Relaxed surfaces of NbW2Mo8 (C2/m)

Miller indices refer to the conventional cell with roughly a = 13.1 Å, b = 4.5 Å, c = 6.9 Å, beta = 120.1°. A slab's termination, or an adsorbate's site, needn't be the most stable one. Unless it was free, the lattice is the bulk crystal's, which may come from another functional.

A (010) slab (40 Mo, 5 Nb and 10 W atoms), relaxed in r2SCAN:
55
Lattice="6.8965 0 0 -0.3629 11.302 0 0 0 23.7377" pbc="T T F"
Nb 0 0 7.341
Mo 4.349 1.046 7.485
Mo 1.821 2.091 7.501
W 6.157 3.074 7.512
Mo 3.638 4.097 7.475
Mo 1.07 5.144 7.485
Mo 5.464 6.158 7.485
Mo 2.896 7.205 7.475
W 0.376 8.228 7.512
Mo 4.712 9.211 7.501
Mo 2.185 10.256 7.485
Mo 2.17 0.507 9.602
Mo 6.534 1.555 9.622
W 3.995 2.567 9.629
Mo 1.437 3.582 9.623
Mo 5.812 4.625 9.629
Nb 3.267 5.651 9.625
Mo 0.721 6.677 9.629
Mo 5.097 7.72 9.623
W 2.538 8.735 9.629
Mo 0 9.747 9.622
Mo 4.364 10.795 9.602
Nb 0 0 11.869
Mo 4.338 1.028 11.869
Mo 1.828 2.066 11.869
W 6.165 3.072 11.869
Mo 3.626 4.092 11.869
Mo 1.078 5.144 11.869
Mo 5.456 6.158 11.869
Mo 2.908 7.21 11.869
W 0.369 8.23 11.869
Mo 4.705 9.236 11.869
Mo 2.196 10.274 11.869
Mo 2.17 0.507 14.136
Mo 6.534 1.555 14.116
W 3.995 2.567 14.109
Mo 1.437 3.582 14.115
Mo 5.812 4.625 14.109
Nb 3.267 5.651 14.113
Mo 0.721 6.677 14.109
Mo 5.097 7.72 14.115
W 2.538 8.735 14.109
Mo 0 9.747 14.116
Mo 4.364 10.795 14.136
Mo 1.821 2.091 16.237
W 6.157 3.074 16.226
W 0.376 8.228 16.226
Mo 4.712 9.211 16.237
Mo 4.349 1.046 16.252
Mo 3.638 4.097 16.263
Mo 1.07 5.144 16.253
Mo 5.464 6.158 16.253
Mo 2.896 7.205 16.263
Mo 2.185 10.256 16.252
Nb 0 0 16.397

A (112) slab (40 Mo, 5 Nb and 10 W atoms), relaxed in r2SCAN:
55
Lattice="6.9008 0 0 -0.3579 11.2993 0 0 0 23.7514" pbc="T T F"
Nb 1.458 3.592 7.37
Mo 2.203 0.496 7.492
Mo 6.515 1.525 7.493
Mo 4.022 2.533 7.5
Mo 5.781 4.653 7.51
Mo 3.289 5.679 7.491
Mo 0.717 6.683 7.502
W 5.083 7.727 7.517
Mo 2.556 8.732 7.475
Mo -0.003 9.733 7.478
W 4.362 10.753 7.52
Nb 0.003 0 9.641
Mo 4.341 1.036 9.649
Mo 1.831 2.054 9.632
Mo 6.191 3.086 9.618
W 3.613 4.101 9.618
Mo 1.092 5.133 9.618
Mo 5.454 6.152 9.626
W 2.912 7.186 9.623
Mo 0.374 8.213 9.62
Mo 4.708 9.242 9.638
Mo 2.199 10.265 9.632
W 2.176 0.519 11.885
Mo 6.534 1.54 11.89
Mo 4.002 2.566 11.862
W 1.46 3.587 11.867
Mo 5.819 4.608 11.852
Mo 3.253 5.646 11.86
Mo 0.753 6.661 11.864
Nb 5.089 7.703 11.876
Mo 2.525 8.744 11.887
Mo 0.025 9.759 11.892
Mo 4.36 10.797 11.9
W 0.023 0.005 14.134
Mo 4.346 1.02 14.134
Mo 1.805 2.052 14.12
Mo 6.195 3.07 14.102
Nb 3.633 4.105 14.11
Mo 1.079 5.141 14.119
Mo 5.471 6.163 14.113
Mo 2.904 7.193 14.132
W 0.366 8.219 14.128
Mo 4.725 9.253 14.125
Mo 2.186 10.272 14.133
W 5.817 4.652 16.231
W 5.096 7.679 16.235
Mo 2.561 8.722 16.25
Mo 4.398 10.752 16.242
Mo 6.515 1.573 16.252
Mo 4.022 2.581 16.259
Mo 1.433 3.61 16.26
Mo 3.281 5.672 16.273
Mo 0.723 6.673 16.277
Mo -0.011 9.727 16.26
Nb 2.178 0.514 16.381

A (51-1) slab (40 Mo, 5 Nb and 10 W atoms), relaxed in r2SCAN:
55
Lattice="8.2233 0 0 0.6151 9.4798 0 0 0 23.7673" pbc="T T F"
Nb 8.218 0.004 7.388
Mo 3.057 0.846 7.51
Mo 6.079 1.742 7.496
Mo 0.924 2.614 7.481
Mo 3.993 3.462 7.489
W 7.02 4.304 7.529
W 1.825 5.172 7.54
Mo 4.87 6.023 7.515
Mo 7.9 6.864 7.506
Mo 2.758 7.747 7.492
Mo 5.788 8.628 7.51
Mo 1.519 0.422 9.641
Mo 4.582 1.29 9.632
Mo 7.618 2.143 9.621
Mo 5.496 3.872 9.641
Mo 3.359 5.611 9.637
Mo 6.418 6.466 9.621
W 1.223 7.343 9.624
W 4.261 8.186 9.642
Mo 7.303 9.054 9.634
Nb 2.439 3.011 9.651
Mo 8.527 4.742 9.655
Mo 0.016 0.004 11.865
W 3.052 0.86 11.885
W 6.091 1.724 11.882
Mo 0.903 2.58 11.902
Mo 3.959 3.431 11.904
Mo 7.021 4.297 11.883
Mo 1.824 5.176 11.891
Nb 4.879 6.032 11.884
Mo 7.934 6.888 11.877
Mo 2.736 7.767 11.884
Mo 5.799 8.632 11.863
Mo 1.525 0.441 14.146
Mo 4.56 1.293 14.135
Mo 7.624 2.162 14.126
Mo 2.454 3.01 14.133
W 5.497 3.878 14.126
W 0.311 4.72 14.143
Mo 3.34 5.597 14.147
Mo 6.399 6.453 14.13
Mo 1.231 7.322 14.112
Mo 4.262 8.191 14.127
Nb 7.318 9.052 14.116
W 7.933 6.891 16.227
W 2.737 7.759 16.238
Mo 3.064 0.842 16.271
Mo 6.086 1.738 16.257
Mo 3.97 3.436 16.257
Mo 7 4.316 16.276
Mo 1.858 5.199 16.261
Mo 4.887 6.041 16.253
Mo 5.764 8.602 16.278
Mo 8.834 9.45 16.286
Nb 0.924 2.58 16.379

A (40-3) slab (40 Mo, 5 Nb and 10 W atoms), relaxed in r2SCAN:
55
Lattice="4.4789 0 0 2.2394 17.4168 0 0 0 23.7717" pbc="T T F"
Nb 4.479 12.66 7.371
Mo 2.24 1.566 7.513
Mo 4.479 3.193 7.501
Mo 2.24 4.742 7.537
Mo 4.479 6.348 7.517
Mo 2.24 7.907 7.501
W 4.479 9.491 7.54
Mo 2.239 11.023 7.505
Mo 2.239 14.292 7.486
W 4.479 15.825 7.539
Mo 2.239 17.403 7.48
Mo 2.239 6.325 9.633
Mo 4.479 7.906 9.634
Mo 2.239 9.507 9.623
Mo 2.24 12.663 9.602
Mo 4.479 14.241 9.639
W 2.239 15.833 9.631
Nb 4.479 1.582 9.655
Mo 2.239 3.18 9.654
W 4.479 4.739 9.653
Mo 4.479 11.08 9.651
Mo 4.479 17.403 9.66
Mo 2.239 1.585 11.907
Mo 4.479 3.159 11.915
W 2.24 4.742 11.891
Mo 4.479 6.305 11.892
Nb 2.239 7.914 11.886
Mo 4.479 9.523 11.88
W 2.239 11.085 11.881
Mo 4.479 12.668 11.857
Mo 2.239 14.242 11.865
Mo 4.479 15.838 11.862
Mo 2.24 17.406 11.91
Mo 4.479 1.586 14.132
Mo 4.479 4.747 14.121
Mo 2.239 6.32 14.149
Mo 4.479 7.921 14.138
Mo 2.239 9.502 14.138
W 4.479 11.088 14.119
Mo 2.239 12.647 14.118
Nb 4.479 14.245 14.116
Mo 2.239 15.841 14.112
W 4.479 17.411 14.141
Mo 2.239 3.164 14.169
W 0 0.002 16.233
W 4.479 6.336 16.232
Mo 2.239 11.085 16.235
Mo 2.239 1.536 16.286
Mo 2.24 4.804 16.267
Mo 2.239 7.92 16.271
Mo 4.479 9.479 16.255
Mo 4.479 12.634 16.27
Mo 2.239 14.261 16.259
Mo 4.479 15.841 16.292
Nb 4.479 3.167 16.401

A (132) slab (64 Mo, 8 Nb and 16 W atoms), relaxed in r2SCAN:
88
Lattice="11.8424 0 0 4.2347 11.4015 0 0 0 23.8393" pbc="T T F"
Nb 5.153 4.529 7.487
W 6.817 0.358 7.629
Mo 9.323 1.427 7.588
Mo 11.857 2.51 7.571
Mo 2.545 3.469 7.618
Mo 7.715 5.555 7.595
Mo 10.154 6.574 7.577
Mo 12.781 7.624 7.603
W 3.48 8.638 7.613
Mo 5.995 9.626 7.573
Mo 8.521 10.714 7.586
Nb 0.015 0.01 8.611
Mo 2.579 1.049 8.685
Mo 5.097 2.066 8.679
Mo 7.639 3.117 8.677
W 10.181 4.159 8.704
Mo 12.721 5.202 8.683
Mo 3.42 6.234 8.692
W 5.953 7.25 8.694
Mo 8.498 8.3 8.686
Mo 11.046 9.343 8.684
Mo 13.543 10.375 8.674
Mo 7.581 0.664 9.986
Mo 10.113 1.709 9.975
W 12.641 2.74 9.975
Mo 3.352 3.791 9.958
Mo 5.894 4.836 9.974
Mo 8.411 5.848 9.992
Nb 10.962 6.897 9.982
Mo 13.523 7.935 9.973
Mo 4.196 8.969 9.98
Mo 6.736 9.999 9.959
W 9.271 11.036 9.981
Mo 0.849 0.355 11.24
Mo 3.357 1.372 11.24
Nb 5.912 2.416 11.247
Mo 8.47 3.454 11.247
Mo 13.542 5.517 11.229
W 4.236 6.555 11.247
Mo 6.774 7.596 11.244
W 11.836 9.671 11.247
Mo 14.373 10.714 11.234
Mo 10.986 4.465 11.254
Mo 9.293 8.644 11.256
Mo 8.475 1.031 12.606
W 11.012 2.074 12.592
Mo 1.712 3.102 12.583
Mo 4.231 4.149 12.596
W 6.769 5.19 12.592
Mo 9.306 6.228 12.611
Mo 11.861 7.28 12.585
Mo 14.378 8.291 12.593
Nb 5.094 9.33 12.593
Mo 7.649 10.373 12.599
Mo 10.156 11.391 12.6
Mo 2.595 5.897 13.848
W 1.734 0.709 13.858
Mo 4.269 1.746 13.881
Mo 6.81 2.777 13.859
Mo 9.324 3.81 13.867
Nb 11.886 4.849 13.857
Mo 5.112 6.91 13.865
Mo 7.654 7.954 13.881
W 10.207 9.005 13.864
Mo 12.735 10.037 13.864
Mo 15.267 11.082 13.853
W 5.053 4.495 15.145
Mo 7.585 5.512 15.147
W 12.667 7.586 15.136
Nb 6.755 0.334 15.229
Mo 9.305 1.37 15.165
Mo 11.802 2.402 15.155
Mo 2.507 3.446 15.154
Mo 10.127 6.543 15.156
Mo 3.367 8.629 15.162
Mo 5.909 9.679 15.16
Mo 8.427 10.696 15.154
W 7.525 3.107 16.227
Mo 10.066 4.121 16.237
Mo 3.29 6.19 16.245
Mo 8.46 8.276 16.221
W 16.031 11.387 16.21
Mo 2.485 1.032 16.254
Mo 5.01 2.119 16.267
Mo 12.694 5.172 16.262
Mo 10.99 9.236 16.268
Mo 13.525 10.318 16.251
Nb 5.852 7.217 16.352

A (53-1) slab (64 Mo, 8 Nb and 16 W atoms), relaxed in r2SCAN:
88
Lattice="7.0798 0 0 2.1108 19.0697 0 0 0 23.8479" pbc="T T F"
Nb 0.065 0.042 7.492
Mo 2.165 1.783 7.597
Mo 4.298 3.524 7.627
W 6.425 5.256 7.621
Mo 1.4 6.922 7.565
Mo 3.603 8.697 7.609
Mo 5.722 10.407 7.586
Mo 7.874 12.116 7.563
W 2.851 13.904 7.625
Mo 4.921 15.711 7.59
Mo 7.08 17.383 7.604
Nb 5.67 13.303 8.614
Mo 4.967 1.198 8.684
Mo 7.113 2.906 8.691
Mo 2.125 4.646 8.693
Mo 4.275 6.377 8.697
W 6.393 8.09 8.695
Mo 1.442 9.851 8.676
Mo 3.555 11.555 8.672
Mo 7.794 15.061 8.679
Mo 2.839 16.765 8.702
W 4.95 18.54 8.703
Mo 0.688 0.545 9.985
W 2.804 2.284 9.998
Mo 4.91 4.041 9.984
Mo 7.039 5.748 10.007
Nb 2.088 7.481 9.989
Mo 4.218 9.23 9.972
Mo 6.333 10.947 9.962
W 8.448 12.686 9.968
Mo 3.49 14.423 9.98
Mo 5.617 16.16 9.968
Mo 7.739 17.9 9.96
Mo 2.116 10.402 11.23
Mo 4.229 12.124 11.225
Mo 6.366 13.86 11.238
W 8.47 15.594 11.248
Mo 3.516 17.351 11.242
Nb 5.661 1.729 11.256
Mo 0.711 3.473 11.261
Mo 2.829 5.172 11.265
W 4.942 6.935 11.262
Mo 7.051 8.679 11.251
Mo 5.638 19.058 11.256
W 1.431 1.166 12.6
Mo 3.535 2.901 12.61
Mo 5.672 4.637 12.623
Mo 0.706 6.359 12.618
Mo 2.85 8.082 12.597
W 4.959 9.826 12.586
Mo 7.072 11.589 12.583
Mo 2.11 13.288 12.587
Nb 4.24 15.032 12.591
Mo 6.374 16.773 12.592
Mo 8.496 18.48 12.605
Mo 2.863 11.013 13.841
W 7.097 14.477 13.85
Mo 4.284 0.601 13.88
Mo 6.411 2.338 13.868
W 1.453 4.075 13.88
Mo 3.568 5.814 13.885
Mo 5.683 7.531 13.876
Nb 7.813 9.28 13.859
Mo 4.991 12.719 13.864
Mo 2.134 16.216 13.863
Mo 4.273 17.931 13.888
W 7.062 17.29 15.145
Mo 9.173 19.066 15.146
Mo 2.107 1.699 15.168
Nb 4.231 3.457 15.234
Mo 6.346 5.206 15.176
Mo 1.379 6.91 15.172
W 3.508 8.671 15.153
Mo 5.627 10.384 15.151
Mo 7.776 12.115 15.155
Mo 2.788 13.855 15.157
Mo 4.935 15.563 15.164
W 7.05 2.857 16.223
Mo 6.298 8.064 16.239
W 3.476 11.505 16.227
Mo 5.603 13.236 16.221
Mo 4.932 18.448 16.244
Mo 4.98 1.05 16.257
Mo 2.028 4.645 16.285
Mo 4.18 6.354 16.262
Mo 1.421 9.839 16.282
Mo 7.737 14.978 16.251
Nb 2.756 16.719 16.356

A (001) slab (32 Mo, 4 Nb and 8 W atoms), relaxed in r2SCAN:
44
Lattice="4.4789 0 0 0 13.0546 0 0 0 26.7213" pbc="T T F"
Nb 0 13.04 7.601
Mo 0 10.349 8.128
Mo 2.239 3.778 8.21
Mo 2.239 1.116 8.598
Mo 0 7.676 8.637
Mo 2.239 11.463 9.023
Mo 0 4.996 9.099
W 0 2.318 9.462
W 2.239 8.803 9.577
Mo 2.239 6.17 9.988
Mo 0 12.677 10.128
Mo 2.239 3.475 10.629
Mo 0 10.009 10.614
W 2.239 0.783 11.174
W 0 7.321 11.159
Mo 0 4.638 11.678
Mo 2.239 11.136 11.72
Mo 2.239 8.436 12.241
Mo 0 1.925 12.261
Mo 2.239 5.797 12.8
Mo 0 12.319 12.807
Nb 2.239 3.084 13.347
Nb 0 9.595 13.375
Mo 2.239 0.36 13.914
Mo 0 6.882 13.922
Mo 0 4.242 14.481
Mo 2.239 10.754 14.46
Mo 0 1.543 15.001
Mo 2.239 8.041 15.043
W 0 11.896 15.547
W 2.239 5.357 15.563
Mo 2.239 2.669 16.107
Mo 0 9.204 16.092
Mo 2.239 0.002 16.594
Mo 0 6.509 16.733
W 0 3.876 17.144
W 2.239 10.361 17.26
Mo 2.239 7.683 17.622
Mo 0 1.216 17.698
Mo 2.239 5.003 18.085
Mo 0 11.563 18.123
Mo 0 8.901 18.512
Mo 2.239 2.33 18.593
Nb 2.239 12.694 19.12

A (10-1) slab (24 Mo, 3 Nb and 6 W atoms), relaxed in r2SCAN:
33
Lattice="4.4789 0 0 0 11.3078 0 0 0 24.7686" pbc="T T F"
Mo 0 9.197 7.627
Mo 2.239 10.678 7.863
Mo 0 0.954 8.12
W 2.239 2.434 8.448
Mo 0 3.968 8.736
Nb 2.239 5.543 8.869
Mo 0 7.139 9.285
W 2.239 8.618 9.531
Mo 0 10.202 9.864
Mo 2.239 0.427 10.182
Mo 0 2.011 10.496
Mo 2.239 3.531 10.846
Mo 0 5.092 11.103
Mo 2.239 6.612 11.424
W 0 8.174 11.735
Mo 2.239 9.716 12.047
Nb 0 0 12.384
Mo 2.239 1.592 12.722
W 0 3.134 13.034
Mo 2.239 4.696 13.344
Mo 0 6.216 13.666
Mo 2.239 7.777 13.923
Mo 0 9.296 14.272
Mo 2.239 10.881 14.587
Mo 0 1.105 14.904
W 2.239 2.69 15.238
Mo 0 4.168 15.483
Nb 2.239 5.765 15.899
Mo 0 7.34 16.032
W 2.239 8.874 16.321
Mo 0 10.353 16.649
Mo 2.239 0.629 16.906
Mo 0 2.111 17.142

A (40-1) slab (32 Mo, 4 Nb and 8 W atoms), relaxed in r2SCAN with the first 16 atoms held:
44
Lattice="4.4789 0 0 2.2394 11.9472 0 0 0 27.5048" pbc="T T F"
Mo 2.239 2.526 11.525
Mo 2.239 5.233 11.8
W 2.239 7.97 12.124
Mo 2.239 10.687 12.429
Mo 4.479 1.48 12.71
Mo 4.479 4.186 13.004
Mo 4.479 6.926 13.285
W 4.479 9.643 13.591
Mo 2.239 0.432 13.914
Mo 2.239 3.139 14.189
Nb 2.239 5.871 14.488
Mo 2.239 8.603 14.787
Mo 2.239 11.309 15.062
W 4.479 2.099 15.386
Mo 4.479 4.816 15.691
Mo 4.479 7.556 15.972
Mo 4.48 0.286 7.658
Mo 4.478 2.935 7.859
Nb 4.48 5.714 8.064
Mo 4.482 8.427 8.427
Mo 4.48 11.157 8.623
W 2.24 1.925 8.872
Mo 2.24 4.643 9.168
Mo 2.241 7.369 9.449
Mo 2.241 10.042 9.687
Mo 4.479 0.837 10.044
W 4.479 3.56 10.317
Mo 4.479 6.279 10.621
Mo 4.479 8.987 10.894
Nb 4.479 11.732 11.22
Mo 4.479 10.285 16.287
Mo 2.239 1.071 16.575
W 2.239 3.8 16.868
Mo 2.239 6.521 17.178
Mo 2.239 9.215 17.426
Nb 4.479 0.011 17.87
Mo 4.478 2.736 18.042
Mo 4.479 5.409 18.356
W 4.479 8.124 18.642
Mo 4.479 10.815 18.898
Mo 2.238 1.697 19.044
Mo 2.239 4.411 19.353
Mo 2.241 7.052 19.63
W 2.24 9.715 19.815

A (310) slab (32 Mo, 4 Nb and 8 W atoms), relaxed in r2SCAN:
44
Lattice="6.8965 0 0 3.2668 8.7789 0 0 0 26.0322" pbc="T T F"
Mo 4.713 6.032 7.635
Mo 4.38 8.615 7.86
Mo 7.62 2.652 8.108
W 7.23 5.329 8.343
Mo 6.886 8.009 8.541
Nb 3.296 1.958 8.647
Mo 2.946 4.675 8.985
W 9.413 7.334 9.222
Mo 5.818 1.273 9.468
Mo 5.418 3.951 9.704
Mo 5.096 6.686 10.01
Mo 1.443 0.579 10.251
Mo 7.998 3.269 10.488
Mo 7.607 5.985 10.777
W 7.253 8.726 11.025
Mo 3.625 2.612 11.289
Nb 3.267 5.333 11.581
Mo 9.792 8.063 11.82
W 6.161 1.973 12.084
Mo 5.817 4.674 12.353
Mo 5.463 7.396 12.627
Mo 1.836 1.337 12.873
Mo 8.327 4.014 13.159
Mo 7.967 6.734 13.405
Mo 4.346 0.677 13.679
W 4.002 3.378 13.948
Mo 3.638 6.068 14.212
Nb 6.897 0.018 14.452
Mo 6.538 2.74 14.743
W 6.177 5.405 15.007
Mo 5.823 8.146 15.255
Mo 2.166 2.082 15.545
Mo 1.824 4.772 15.781
Mo 8.335 7.444 16.023
Mo 4.745 1.4 16.329
Mo 4.345 4.078 16.564
W 4.018 6.796 16.81
Mo 0.321 0.676 17.047
Nb 6.868 3.394 17.385
Mo 6.544 6.121 17.491
W 2.934 0.022 17.689
Mo 2.544 2.7 17.924
Mo 2.154 5.515 18.172
Mo 8.717 8.098 18.397

A (111) slab (32 Mo, 4 Nb and 8 W atoms), relaxed in r2SCAN with the first 16 atoms held:
44
Lattice="6.9008 0 0 -1.8113 8.0213 0 0 0 27.109" pbc="T T F"
Mo 4.362 2.226 11.397
W 0.009 1.244 11.691
Mo 2.547 0.254 11.973
Mo 3.272 7.301 12.267
W -1.092 6.312 12.549
Mo 1.456 5.33 12.843
Mo 4.015 4.337 13.132
Mo -0.378 3.361 13.412
Nb 2.183 2.363 13.697
Mo 4.743 1.365 13.981
Mo 0.35 0.389 14.262
Mo 1.097 7.418 14.551
W 3.645 6.436 14.844
Mo -0.718 5.447 15.126
Mo 1.818 4.472 15.421
W 4.356 3.483 15.703
Nb -1.772 7.959 7.557
Mo 0.726 6.938 7.865
Mo 3.29 6.016 8.106
Mo -1.029 5.037 8.376
W 1.481 4.018 8.661
Mo 3.995 3.041 8.893
Mo -0.349 2.075 9.158
W 2.198 1.104 9.372
Mo 4.731 0.132 9.627
Mo -1.428 7.162 9.982
Mo 1.076 6.184 10.254
Nb 3.636 5.191 10.538
Mo -0.71 4.193 10.83
Mo 1.8 3.218 11.107
Mo 0.007 2.505 16.014
Mo 2.563 1.511 16.276
Mo 5.071 0.534 16.582
Nb -1.082 7.555 16.86
Mo 1.469 6.553 17.117
Mo 3.99 5.577 17.474
Mo -0.39 4.608 17.732
W 2.18 3.63 17.958
Mo 4.717 2.661 18.211
Mo 0.368 1.696 18.484
W 2.862 0.701 18.707
Mo 3.561 7.733 18.974
Mo -0.619 6.745 19.268
Mo 1.751 5.822 19.468

A (20-1) slab (32 Mo, 4 Nb and 8 W atoms), relaxed in r2SCAN:
44
Lattice="4.4789 0 0 0 13.4326 0 0 0 26.3853" pbc="T T F"
Nb 0 13.359 7.55
Mo 0 5.127 8.148
Mo 2.239 11.899 8.088
W 2.239 3.725 8.597
W 0 10.428 8.621
Mo 0 2.19 9.029
Mo 2.239 8.943 9.04
Mo 2.239 0.749 9.439
Mo 0 7.428 9.52
Mo 2.239 6 9.975
Mo 0 12.675 10.047
Mo 0 4.486 10.514
Mo 2.239 11.208 10.542
Mo 2.239 3.005 11.051
Mo 0 9.681 11.076
Mo 0 1.486 11.584
Mo 2.239 8.223 11.567
W 2.239 0.018 12.126
W 0 6.714 12.123
Mo 2.239 5.254 12.64
Mo 0 11.954 12.661
Nb 0 3.724 13.182
Nb 2.239 10.446 13.203
Mo 2.239 2.217 13.724
Mo 0 8.917 13.745
W 0 0.72 14.259
W 2.239 7.457 14.262
Mo 0 5.948 14.819
Mo 2.239 12.685 14.801
Mo 2.239 4.489 15.309
Mo 0 11.165 15.334
Mo 0 2.963 15.844
Mo 2.239 9.685 15.871
Mo 2.239 1.495 16.339
Mo 0 8.17 16.411
Mo 2.239 6.743 16.866
Mo 0 13.421 16.946
Mo 0 5.227 17.346
Mo 2.239 11.98 17.356
W 2.239 3.742 17.764
W 0 10.445 17.789
Mo 2.239 9.044 18.237
Mo 0 2.272 18.297
Nb 2.239 0.812 18.835

A (110) slab (48 Mo, 6 Nb and 12 W atoms), relaxed in r2SCAN:
66
Lattice="6.9008 0 0 0.3712 12.1496 0 0 0 27.2715" pbc="T T F"
Nb 7.249 12.093 7.556
Mo 0.697 9.511 7.944
Mo 3.949 3.311 7.995
Mo 4.348 0.681 8.322
Mo 1.038 6.76 8.354
W 1.493 4.071 8.673
W 5.129 10.124 8.656
Mo 1.801 1.368 8.959
Mo 5.48 7.461 8.966
Mo 2.551 10.845 9.25
Mo 5.784 4.746 9.306
Mo 6.203 2.105 9.6
Mo 2.918 8.162 9.629
Mo 3.278 5.487 9.976
Mo 6.889 11.535 10.063
W 3.633 2.786 10.411
W 0.378 8.873 10.415
Mo 4.019 0.104 10.79
Mo 0.744 6.178 10.769
Mo 1.107 3.51 11.149
Mo 4.723 9.56 11.17
Nb 5.092 6.868 11.525
Nb 1.456 0.79 11.556
Mo 5.451 4.167 11.908
Mo 2.199 10.242 11.92
Mo 5.8 1.508 12.306
Mo 2.526 7.564 12.29
W 2.922 4.867 12.672
W 6.544 10.938 12.701
Mo 3.287 2.183 13.081
Mo 6.927 8.255 13.068
Mo 0.371 5.541 13.451
Mo 4.009 11.629 13.458
Mo 0.725 2.877 13.82
Mo 4.358 8.938 13.814
Mo 1.069 0.163 14.203
Mo 4.709 6.235 14.19
W 5.074 3.551 14.6
W 1.824 9.63 14.571
Mo 5.47 0.854 14.981
Mo 2.196 6.91 14.966
Mo 2.545 4.251 15.364
Mo 6.169 10.325 15.351
Nb 2.905 1.551 15.746
Nb 6.54 7.628 15.716
Mo 6.889 4.908 16.122
Mo 3.644 11.008 16.102
Mo 0.351 2.24 16.503
Mo 3.977 8.314 16.481
W 4.363 5.632 16.86
W 1.088 11.695 16.857
Mo 1.479 9.033 17.209
Mo 4.719 2.931 17.295
Mo 5.079 0.256 17.643
Mo 1.793 6.313 17.671
Mo 2.213 3.672 17.966
Mo 5.816 9.723 18.022
Mo 2.516 0.957 18.305
Mo 6.195 7.05 18.312
W 6.503 4.348 18.599
W 3.238 10.444 18.616
Mo 0.058 1.658 18.917
Mo 3.648 7.737 18.95
Mo 4.047 5.107 19.277
Mo 0.77 11.057 19.328
Nb 1.119 8.475 19.716

A (100) slab (32 Mo, 4 Nb and 8 W atoms), relaxed in r2SCAN:
44
Lattice="4.4789 0 0 0 13.7931 0 0 0 26.082" pbc="T T F"
Nb 0 0.143 7.53
Mo 2.239 1.914 8.022
Mo 2.239 9.053 8.124
Mo 0 11.323 8.543
Mo 0 4.359 8.57
Mo 2.239 6.689 9.026
Mo 2.239 13.445 8.979
Mo 0 8.744 9.435
Mo 0 1.865 9.45
W 2.239 4.032 9.906
W 2.239 10.866 9.937
W 0 6.169 10.407
W 0 13.04 10.477
Mo 2.239 1.433 10.993
Mo 2.239 8.307 11.01
Mo 0 3.63 11.511
Mo 0 10.508 11.513
Mo 2.239 5.807 11.994
Mo 2.239 12.707 12.036
Mo 0 1.094 12.519
Mo 0 7.969 12.544
Nb 2.239 3.276 13.024
Nb 2.239 10.154 13.058
Mo 0 5.461 13.538
Mo 0 12.336 13.563
Mo 2.239 0.723 14.046
Mo 2.239 7.623 14.088
Mo 0 2.922 14.569
Mo 0 9.8 14.571
Mo 2.239 5.123 15.072
Mo 2.239 11.997 15.089
W 0 0.39 15.605
W 0 7.261 15.675
W 2.239 2.565 16.145
W 2.239 9.398 16.176
Mo 0 4.686 16.647
Mo 0 11.566 16.632
Mo 2.239 6.742 17.056
Mo 2.239 13.778 17.103
Mo 0 2.107 17.539
Mo 0 9.071 17.512
Mo 2.239 4.377 17.958
Mo 2.239 11.516 18.06
Nb 0 13.288 18.552

A (11-2) slab (64 Mo, 8 Nb and 16 W atoms), relaxed in r2SCAN:
88
Lattice="9.4997 0 0 -1.0592 13.7609 0 0 0 25.4621" pbc="T T F"
Nb 8.377 13.702 7.56
Mo 6.454 11.329 7.847
Mo 6.913 4.511 7.858
Mo 4.919 2.061 7.988
Mo 4.369 8.998 8.025
Mo 2.212 6.586 8.283
Mo 1.58 13.531 8.268
Mo -0.605 11.26 8.446
Mo -0.097 4.344 8.528
W 7.344 2.044 8.661
W 6.796 8.909 8.678
W 4.741 6.621 8.881
W 4.223 13.511 8.882
Mo 2.633 4.336 9.132
Mo 2.087 11.21 9.111
Mo 0.486 1.868 9.341
Mo -0.074 8.774 9.388
Mo 7.395 6.39 9.559
Mo 6.864 13.26 9.584
Mo 5.299 4.054 9.753
Mo 4.74 10.923 9.769
Nb 3.166 1.718 9.997
Nb 2.616 8.578 9.998
Mo 0.504 6.245 10.266
Mo 0.004 13.121 10.321
Mo 7.946 3.893 10.571
Mo 7.404 10.775 10.584
Mo 5.831 1.517 10.809
Mo 5.292 8.405 10.819
Mo 2.652 12.94 11.04
Mo 3.188 6.051 11.058
W 1.085 3.726 11.285
W 0.541 10.601 11.266
W 8.466 1.384 11.53
W 7.941 8.267 11.502
Mo 5.821 5.927 11.74
Mo 5.286 12.797 11.763
Mo 3.692 3.574 12.013
Mo 3.161 10.452 11.994
Mo 1.597 1.217 12.251
Mo 1.078 8.089 12.264
Mo 8.467 5.755 12.486
Mo 7.935 12.629 12.502
Nb 6.335 3.406 12.725
Nb 5.805 10.281 12.738
Mo 4.206 1.058 12.96
Mo 3.673 7.931 12.976
Mo 1.563 5.598 13.198
Mo 1.044 12.47 13.211
Mo 8.448 10.113 13.449
Mo 8.98 3.235 13.468
Mo 6.854 0.89 13.699
Mo 6.319 7.76 13.722
W 3.674 12.303 13.932
W 4.199 5.42 13.96
W 2.1 3.086 14.196
W 1.555 9.961 14.177
Mo -0.012 0.746 14.422
Mo -0.547 7.636 14.404
Mo 6.848 5.282 14.643
Mo 6.309 12.17 14.653
Mo 4.736 2.912 14.878
Mo 4.195 9.794 14.892
Mo 2.637 0.566 15.141
Mo 2.137 7.441 15.196
Nb 0.025 5.109 15.464
Nb -0.525 11.969 15.465
Mo 7.401 2.763 15.693
Mo 6.841 9.633 15.709
Mo 5.277 0.426 15.878
Mo 4.745 7.297 15.903
Mo 2.715 4.913 16.074
Mo 2.155 11.819 16.121
Mo 0.008 9.35 16.33
Mo 0.553 2.477 16.351
W 7.917 0.176 16.58
W 7.4 7.066 16.581
W 5.345 4.777 16.784
W 4.797 11.643 16.801
Mo 2.738 9.342 16.935
Mo 3.246 2.426 17.016
Mo 1.061 0.156 17.194
Mo 0.428 7.101 17.179
Mo 7.772 4.689 17.437
Mo 7.221 11.626 17.474
Mo 5.687 2.358 17.616
Mo 5.227 9.176 17.604
Nb 2.704 13.745 17.903
